Relaxed surfaces of Ni2GaTi (Fm-3m)

Miller indices refer to the conventional cell with roughly a = 5.9 Å. A slab's termination, or an adsorbate's site, needn't be the most stable one. Unless it was free, the lattice is the bulk crystal's, which may come from another functional.

A (110) slab (7 Ga, 14 Ni and 7 Ti atoms), relaxed in r2SCAN:
28
Lattice="4.1242 0 0 0 5.8326 0 0 0 27.0727" pbc="T T F"
Ga 0 0 7.32
Ti 0 2.916 7.304
Ni 2.062 1.427 7.483
Ni 2.062 4.406 7.483
Ti 2.062 0 9.409
Ni 0 1.529 9.365
Ga 2.062 2.916 9.422
Ni 0 4.304 9.365
Ga 0 0 11.45
Ni 2.062 1.447 11.481
Ti 0 2.916 11.473
Ni 2.062 4.386 11.481
Ti 2.062 0 13.536
Ni 0 1.469 13.536
Ga 2.062 2.916 13.536
Ni 0 4.364 13.536
Ga 0 0 15.622
Ni 2.062 1.447 15.591
Ti 0 2.916 15.6
Ni 2.062 4.386 15.591
Ti 2.062 0 17.663
Ni 0 1.529 17.708
Ga 2.062 2.916 17.651
Ni 0 4.304 17.708
Ni 2.062 1.427 19.59
Ni 2.062 4.406 19.59
Ga 0 0 19.752
Ti 0 2.916 19.769

A (331) slab (16 Ga, 32 Ni and 16 Ti atoms), relaxed in r2SCAN:
64
Lattice="4.1242 0 0 0 17.9772 0 0 0 25.4047" pbc="T T F"
Ti 0 2.817 7.503
Ni 2.062 1.408 7.89
Ni 0 10.214 7.955
Ga 0 17.956 8.02
Ga 2.062 8.92 8.052
Ni 0 7.585 8.501
Ni 2.062 16.627 8.508
Ti 2.062 6.145 8.631
Ti 0 15.162 8.643
Ni 0 4.766 8.981
Ni 2.062 13.79 9.142
Ga 0 12.348 9.222
Ga 2.062 3.375 9.313
Ni 2.062 11.018 9.502
Ni 0 1.929 9.673
Ti 0 9.497 10.021
Ti 2.062 0.47 10.08
Ni 2.062 7.958 10.387
Ni 0 16.945 10.358
Ga 0 6.618 10.714
Ga 2.062 15.608 10.738
Ni 2.062 5.239 10.982
Ni 0 14.2 10.962
Ti 0 3.79 11.345
Ti 2.062 12.754 11.331
Ni 2.062 2.375 11.712
Ni 0 11.375 11.719
Ga 0 0.935 12.045
Ga 2.062 9.953 11.985
Ni 0 8.562 12.355
Ni 2.062 17.518 12.388
Ti 2.062 7.116 12.713
Ti 0 16.065 12.692
Ni 0 5.663 13.017
Ni 2.062 14.62 13.05
Ga 2.062 4.269 13.36
Ga 0 13.228 13.419
Ni 0 2.829 13.693
Ni 2.062 11.806 13.685
Ti 2.062 1.414 14.06
Ti 0 10.427 14.074
Ni 2.062 8.981 14.443
Ni 0 17.942 14.422
Ga 0 7.573 14.666
Ga 2.062 16.563 14.691
Ni 2.062 6.236 15.047
Ni 0 15.223 15.018
Ti 0 4.733 15.324
Ti 2.062 13.684 15.384
Ni 2.062 3.275 15.732
Ni 0 12.163 15.902
Ga 0 1.829 16.092
Ga 2.062 10.833 16.183
Ni 0 9.391 16.263
Ni 2.062 0.438 16.424
Ti 2.062 8.019 16.762
Ti 0 17.036 16.773
Ni 0 6.554 16.897
Ni 2.062 15.596 16.903
Ga 2.062 5.225 17.385
Ni 2.062 12.967 17.45
Ga 0 14.261 17.353
Ni 0 3.796 17.515
Ti 2.062 2.387 17.902

A (111) slab (5 Ga, 10 Ni and 5 Ti atoms), relaxed in r2SCAN with the first 10 atoms held:
20
Lattice="4.1242 0 0 -2.0621 3.5717 0 0 0 30.6953" pbc="T T F"
Ni 0 0 11.559
Ga 0 2.381 12.401
Ni 2.062 1.191 13.243
Ti 0 0 14.085
Ni 0 2.381 14.927
Ga 2.062 1.191 15.769
Ni 0 0 16.61
Ti 0 2.381 17.452
Ni 2.062 1.191 18.294
Ga 0 0 19.136
Ti 0 2.381 7.453
Ni 2.062 1.191 8.184
Ga 0 0 8.976
Ni 0 2.381 9.821
Ti 2.062 1.191 10.713
Ni 0 2.381 19.945
Ti 2.062 1.191 20.809
Ni 0 0 21.765
Ga 0 2.381 22.513
Ni 2.062 1.191 23.018

A (211) slab (9 Ga, 18 Ni and 9 Ti atoms), relaxed in r2SCAN:
36
Lattice="4.1242 0 0 0 10.1023 0 0 0 24.2245" pbc="T T F"
Ga 2.062 3.438 7.432
Ti 2.062 8.385 7.437
Ni 2.062 0.961 7.582
Ni 2.062 5.911 7.576
Ga 0 10.068 8.429
Ni 0 2.493 8.519
Ti 0 5.011 8.451
Ni 0 7.533 8.451
Ti 2.062 1.645 9.741
Ni 2.062 9.191 9.694
Ni 2.062 4.152 9.841
Ga 2.062 6.705 9.793
Ni 0 0.811 10.937
Ga 0 3.33 10.919
Ni 0 5.838 10.889
Ti 0 8.395 10.903
Ga 2.062 0 12.112
Ni 2.062 2.515 12.096
Ti 2.062 5.051 12.112
Ni 2.062 7.587 12.129
Ti 0 1.708 13.322
Ni 0 4.265 13.335
Ga 0 6.772 13.306
Ni 0 9.291 13.288
Ga 2.062 3.398 14.432
Ni 2.062 5.95 14.384
Ni 2.062 0.911 14.53
Ti 2.062 8.457 14.484
Ni 0 7.61 15.706
Ga 0 0.034 15.796
Ni 0 2.569 15.774
Ti 0 5.092 15.774
Ni 2.062 4.191 16.649
Ni 2.062 9.141 16.643
Ti 2.062 1.717 16.787
Ga 2.062 6.664 16.793
